Computed properties of Mg4CoSTe4 (I-4)

This crystal was modelled from Mg4MnSTe4 (I-4; itself a constructed crystal) by replacing Mn by Co.

Structure relaxed by r2SCAN in the program VASP. Also run on that structure: G0W0@HSE06 (VASP). Relaxed separately: PBEsol (Quantum ESPRESSO).

Computing times, on virtual CPUs of a shared Intel Xeon server
Method | k-points | One run
r2SCAN (VASP) | 6×6×6 | not given
PBEsol (Quantum ESPRESSO) | 6×6×6 | 3.2 min on 16 CPUs
mBEEF (VASP) | 6×6×6 | not given
B3PW91 (VASP) | 3×3×3 | not given
HSE06 (VASP) | 6×6×6 | not given
G0W0@HSE06 (VASP) | 2×2×2 | not given
PBEsol+DMFT (w2dynamics) | 6×6×6 | not given
One run is the wall time to compute the 10-atom cell from scratch, at fixed geometry with those k-points, plus any analysis of its bands, orbitals and charges, which differs between methods. HSE06 (VASP) takes its exact exchange from every second k-point along each axis. DMFT's k-points and times are for primitive cells, which can have fewer atoms, and one run covers its bands and all the iterations of its loop.

The G0W0@HSE06 gap is rough, as its basis and k-mesh aren't fully converged. Spin-orbit coupling is left out of the properties listed below, though the crystal holds Te. The formation energy's elemental references include the S8 molecule. The spins were started parallel, and another order may lie lower. A review of the runs doubts the band gap from PBEsol+DMFT (w2dynamics), as the run may have ended in a false, metastable or unconverged electronic or spin state.

The crystal is tetragonal (I-4). Its primitive cell in POSCAR format:
Mg4CoSTe4
1.0
-4.8973 4.8973 3.1162
4.8973 -4.8973 3.1162
4.8973 4.8973 -3.1162
Mg S Co Te
4 1 1 4
Direct
0.6179 0.839 0.4036
0.7857 0.3821 0.2212
0.4355 0.2143 0.5964
0.161 0.5645 0.7788
0.75 0.25 0.5
0 0 0
0.3319 0.0387 0.8978
0.5659 0.6681 0.7068
0.1409 0.4341 0.1022
0.9613 0.8591 0.2932

Property | Method and value
Band gap (eV) | r2SCAN gives 1.46, G0W0@HSE06 gives 3.47, PBEsol gives 0.44
Formation energy (eV/atom) | r2SCAN gives −0.937, PBEsol gives −0.650
Spin moment per atom (μB) | r2SCAN gives 0.30, PBEsol gives 0.30
Volume per atom (Å³) | r2SCAN gives 29.90, PBEsol gives 29.27

In r2SCAN the valence edge is mainly Te p; the conduction edge is mainly Co d. evGW@r2SCAN in the program VASP has no result, as its cycles of GW didn't settle. Dynamical mean-field theory (PBEsol+DMFT in w2dynamics; U = 7.3 eV and J = 0.88 eV on Co d; a static U of 3 eV on S p and 2 eV on Te p) describes the paramagnet at 600 K. Such results depend on U and J, and a gap is typically 0.6 eV off. The paramagnet is an insulator, whose states are 45% Co d just below the gap and 42% just above. It has a gap of about 2.3 eV and unscreened d moments of up to 2.9 μB.

At 0 K, the machine-learned potential PET-OMat-S finds no imaginary vibration in a supercell of 80 atoms.